Relaxed structures from a DFT study of Hf(NMe2)4 adsorbed on bare C54-TiSi2(001)

They can include metastable forms and reference structures, such as a clean host or a free molecule. Learned potentials proposed many of the starting structures, and made any amorphous part.

A slab (64 Si and 32 Ti atoms), relaxed in optB88-vdW with the first 48 atoms held:
96
Lattice="12.6778 0 0 -1.7814 12.6219 0 0 0 30.312" pbc="T T F"
Si 5.014 0.257 5.052
Ti 2.265 0.789 5.052
Si 12.195 1.321 5.052
Si 9.545 1.835 5.052
Ti 6.797 2.366 5.052
Si 4.05 2.899 5.052
Si 1.398 3.412 5.052
Ti 11.329 3.945 5.052
Si 8.581 4.476 5.052
Si 5.93 4.99 5.052
Ti 3.183 5.522 5.052
Si 0.434 6.054 5.052
Si 10.462 6.568 5.052
Ti 7.714 7.1 5.052
Si 4.966 7.632 5.052
Si 2.316 8.146 5.052
Ti -0.433 8.677 5.052
Si 9.498 9.21 5.052
Si 6.847 9.723 5.052
Ti 4.099 10.256 5.052
Si 1.351 10.787 5.052
Si -1.299 11.3 5.052
Ti 8.631 11.833 5.052
Si 5.883 12.365 5.052
Ti 0 0 7.201
Si 9.93 0.532 7.201
Si 7.279 1.046 7.201
Ti 4.532 1.578 7.201
Si 1.783 2.11 7.201
Si 11.811 2.623 7.201
Ti 9.063 3.156 7.201
Si 6.315 3.688 7.201
Si 3.665 4.201 7.201
Ti 0.916 4.733 7.201
Si 10.847 5.265 7.201
Si 8.196 5.779 7.201
Ti 5.448 6.311 7.201
Si 2.701 6.843 7.201
Si 0.049 7.357 7.201
Ti 9.98 7.889 7.201
Si 7.231 8.421 7.201
Si 4.581 8.934 7.201
Ti 1.834 9.466 7.201
Si -0.914 9.999 7.201
Si 9.113 10.512 7.201
Ti 6.364 11.045 7.201
Si 3.617 11.576 7.201
Si 0.966 12.089 7.201
Si 0.809 1.106 9.316
Si 8.253 2.049 9.316
Si 4.499 5.298 9.345
Si 1.847 5.749 9.342
Ti 11.769 6.317 9.342
Si 6.373 7.34 9.341
Si 0.908 8.437 9.341
Ti 8.19 9.461 9.342
Si 5.434 10.028 9.342
Si 2.783 10.48 9.345
Si 3.73 0.501 9.364
Ti 10.87 1.578 9.445
Si 5.333 2.655 9.365
Si -0.058 3.745 9.354
Si 9.954 4.203 9.398
Ti 7.25 4.733 9.41
Si 9.043 6.867 9.376
Ti 3.641 7.889 9.366
Si 10.917 8.911 9.375
Ti 0.031 11.045 9.41
Si 10.005 11.575 9.398
Si 7.339 12.032 9.354
Ti 6.354 0.014 9.463
Ti 2.709 3.141 9.463
Si 2.127 0.575 11.225
Si 6.936 2.581 11.225
Ti 1.377 7.099 11.428
Ti 5.905 8.679 11.428
Si 11.695 0.13 11.522
Ti 8.707 0.714 11.484
Ti 0.356 2.442 11.484
Si 10.046 3.026 11.522
Ti 4.9 4.041 11.48
Si 1.996 4.619 11.548
Si -0.501 4.952 11.498
Ti 9.57 5.617 11.512
Si 6.809 6.207 11.473
Si 4.199 6.545 11.484
Si 11.339 7.601 11.511
Si 8.621 8.177 11.512
Si 3.083 9.233 11.484
Si 0.473 9.571 11.473
Ti 10.39 10.162 11.512
Si 7.783 10.825 11.498
Si 5.285 11.159 11.548
Ti 2.382 11.737 11.48
Si 6.136 0.559 12.271
Si 2.927 2.596 12.27
